Relaxed structures: F-43m InP(110) on P212121 BaSiO3(001)

4 cells of InP(110) on 4 of BaSiO3(001), with [1-1-2] along [110]; the film is strained by +4.6% and −0.5% in the plane and −0.8% along its normal. The learned potential PET-MAD placed the film on the substrate, for up to three pairs of terminations. DFT then relaxed up to 6 Å on each side of the interface, with the rest of the substrate held and the rest of the film rigid, and the same atoms of each slab alone.

The strained slab of F-43m InP(110) alone (44 In and 44 P atoms), relaxed in r2SCAN+rVV10:
88
Lattice="4.5694 5.5765 0 -9.1388 11.153 0 0 0 34.56" pbc="T T F"
P -3.592 4.501 6.765
P 2.12 5.895 6.765
P -4.734 8.684 6.765
P -5.876 12.866 6.765
In -1.879 2.717 7.399
In -3.021 6.899 7.399
In -4.163 11.082 7.399
In -5.306 15.264 7.399
In 0.81 5.596 8.949
In -6.044 8.384 8.949
In -0.333 9.778 8.949
In -7.186 12.566 8.949
P 0.006 3.146 9.037
P -1.136 7.329 9.037
P -7.99 10.117 9.037
P -2.279 11.511 9.037
In -1.487 2.809 11.113
P -3.449 4.536 11.069
P 2.263 5.93 11.069
In -2.629 6.991 11.113
P -4.591 8.718 11.069
In -3.771 11.174 11.113
P -5.734 12.9 11.069
In -4.913 15.356 11.113
P 0.005 3.149 13.152
In 0.814 5.6 13.153
P -1.138 7.332 13.152
In -6.04 8.388 13.153
In -0.329 9.782 13.153
P -7.992 10.12 13.152
P -2.28 11.514 13.152
In -7.183 12.57 13.153
In -1.471 2.811 15.217
P -3.422 4.543 15.216
P 2.289 5.938 15.216
In -2.613 6.994 15.217
P -4.565 8.726 15.216
In -3.756 11.176 15.217
P -5.707 12.908 15.216
In -4.898 15.359 15.217
P 0.005 3.149 17.28
In 0.814 5.6 17.28
P -1.138 7.332 17.28
In -6.04 8.388 17.28
In -0.329 9.782 17.28
P -7.992 10.12 17.28
P -2.28 11.514 17.28
In -7.183 12.57 17.28
In -1.471 2.811 19.344
P -3.422 4.543 19.343
P 2.289 5.938 19.343
In -2.613 6.994 19.344
P -4.565 8.726 19.343
In -3.756 11.176 19.344
P -5.707 12.908 19.343
In -4.898 15.359 19.344
P 0.005 3.149 21.407
In 0.814 5.6 21.408
P -1.138 7.332 21.407
In -6.04 8.388 21.408
In -0.329 9.782 21.408
P -7.992 10.12 21.407
P -2.28 11.514 21.407
In -7.183 12.57 21.408
In -1.487 2.81 23.439
In -2.629 6.992 23.439
In -3.771 11.175 23.439
In -4.914 15.357 23.439
P -3.447 4.537 23.491
P 2.264 5.931 23.491
P -4.59 8.719 23.491
P -5.732 12.902 23.491
P 0.008 3.142 25.524
P -1.135 7.324 25.524
P -7.989 10.112 25.524
P -2.277 11.507 25.524
In 0.803 5.587 25.599
In -6.051 8.376 25.599
In -0.34 9.77 25.599
In -7.194 12.558 25.599
In -1.873 2.719 27.159
In -3.015 6.902 27.159
In -4.158 11.084 27.159
In -5.3 15.267 27.159
P -3.585 4.5 27.785
P 2.127 5.894 27.785
P -4.727 8.682 27.785
P -5.87 12.865 27.785
